Relaxed surfaces of PON (I212121)

Miller indices refer to the conventional cell with roughly a = 4.6 Å, b = 4.6 Å, c = 7.0 Å. A slab's termination, or an adsorbate's site, needn't be the most stable one. Unless it was free, the lattice is the bulk crystal's, which may come from another functional.

A (011) slab (8 N, 8 O and 8 P atoms), relaxed in r2SCAN with the first 9 atoms held:
24
Lattice="4.7938 0 0 2.4164 4.1403 0 0 0 27.3344" pbc="T T F"
N 4.334 3.865 11.915
P 0.455 0.261 12.04
O 1.937 3.176 12.457
P 5.202 2.987 12.874
N 4.928 1.453 12.999
O 5.105 3.62 14.336
N 2.271 2.68 15.672
P 5.602 3.217 15.798
O 4.668 1.992 16.215
O 2.008 1.8 6.622
P 2.401 1.602 8.023
N 3.92 1.199 8.28
O 1.548 0.374 8.707
N 2.04 2.831 9.001
P 4.83 0.206 9.064
O 4.744 0.669 10.598
P 3.14 1.799 16.621
N 2.869 0.266 16.765
O 3.048 2.431 18.097
N 5.001 1.471 19.425
P 3.515 1.988 19.551
O 2.619 0.732 19.934
P 1.066 0.582 20.431
N 3.194 3.171 20.533

A (010) slab (10 N, 10 O and 10 P atoms), relaxed in r2SCAN:
30
Lattice="4.7743 0 0 0 7.0247 0 0 0 24.7593" pbc="T T F"
O 4.146 5.259 6.76
N 1.371 6.882 7.299
P 0.003 6.127 7.734
P 2.377 0.532 8.212
N 3.856 0.276 8.476
O 1.817 1.753 9.019
O 0.575 5.313 9.059
N 3.544 3.562 9.516
P 4.76 4.33 10.125
P 2.38 2.769 10.165
N 1.149 3.498 10.777
O 2.979 1.776 11.263
O 4.171 5.291 11.272
N 1.193 0.023 11.735
P 2.387 0.8 12.38
P 0 6.259 12.38
N 3.581 0.023 13.024
O 1.795 1.776 13.497
O 0.603 5.291 13.487
N 3.626 3.498 13.983
P 2.394 2.769 14.595
P 0.014 4.33 14.634
N 1.231 3.562 15.243
O 2.958 1.753 15.74
O 4.199 5.313 15.7
N 0.919 0.276 16.283
P 2.398 0.532 16.547
P 4.771 6.127 17.026
N 3.404 6.882 17.46
O 0.629 5.259 17.999
